Relaxed surfaces of InAsTe3 (P21/m)

Miller indices refer to the conventional cell with roughly a = 7.1 Å, b = 4.2 Å, c = 14.1 Å, beta = 106.5°. A slab's termination, or an adsorbate's site, needn't be the most stable one. Unless it was free, the lattice is the bulk crystal's, which may come from another functional.

A (101) slab (6 As, 6 In and 18 Te atoms), relaxed in r2SCAN:
30
Lattice="4.111 0 0 0 16.9024 0 0 0 29.1841" pbc="T T F"
Te 1.028 11.751 7.078
Te 1.028 16.554 7.216
In 1.028 14.209 8.624
As 3.083 7.272 8.699
Te 3.083 2.845 8.753
In 3.083 11.161 8.935
As 1.028 1.175 9.339
Te 1.028 5.685 9.475
Te 3.083 13.596 10.471
Te 3.083 9.019 10.629
Te 1.028 16.103 12.839
Te 1.028 3.808 13.033
As 3.083 11.435 14.14
Te 3.083 7.079 14.297
In 1.028 1.533 14.545
In 3.083 15.369 14.639
Te 1.028 9.824 14.887
As 1.028 5.467 15.044
Te 3.083 13.094 16.151
Te 3.083 0.799 16.345
Te 1.028 7.883 18.555
Te 1.028 3.306 18.713
Te 3.083 11.218 19.709
As 3.083 15.728 19.845
In 1.028 5.742 20.249
Te 1.028 14.058 20.431
As 1.028 9.631 20.485
In 3.083 2.694 20.561
Te 3.083 0.348 21.968
Te 3.083 5.151 22.106

A (102) slab (6 As, 6 In and 18 Te atoms), relaxed in r2SCAN with the first 14 atoms held:
30
Lattice="4.111 0 0 0 21.9271 0 0 0 28.0923" pbc="T T F"
Te 1.028 3.272 11.543
Te 1.028 9.558 11.807
Te 3.083 6.769 11.913
Te 3.083 13.055 12.177
Te 1.028 20.706 12.562
As 1.028 5.397 13.046
In 1.028 1.477 13.6
In 3.083 20.45 14.492
As 3.083 16.53 15.046
Te 3.083 1.221 15.53
Te 1.028 8.872 15.915
Te 1.028 15.158 16.18
Te 3.083 12.369 16.285
Te 3.083 18.655 16.55
Te 1.028 19.258 6.661
Te 1.028 14.496 8.007
Te 3.083 0.541 8.414
In 1.028 17.313 8.58
As 1.028 20.769 8.793
In 3.083 14.638 9.961
Te 3.083 17.461 10.533
As 3.083 10.927 10.681
As 1.028 11 17.411
Te 1.028 4.466 17.56
In 1.028 7.29 18.132
As 3.083 1.158 19.299
In 3.083 4.614 19.513
Te 1.028 21.386 19.678
Te 3.083 7.431 20.086
Te 3.083 2.669 21.432
